Relaxed crystal structures

Ca2VO4 (I4/mmm), relaxed in r2SCAN:
{"group": "I4/mmm", "cell": {"a": 3.707, "c": 12.041}, "sites": [["Ca", "4e", 0, 0, 0.3516], ["V", "2a", 0, 0, 0], ["O", "4c", 0, 0.5, 0], ["O", "4e", 0, 0, 0.165]]}

Mg2VO4 (I4/mmm), relaxed in r2SCAN:
{"group": "I4/mmm", "cell": {"a": 3.796, "c": 10.324}, "sites": [["Mg", "4e", 0, 0, 0.3622], ["V", "2a", 0, 0, 0], ["O", "4c", 0, 0.5, 0], ["O", "4e", 0, 0, 0.1778]]}
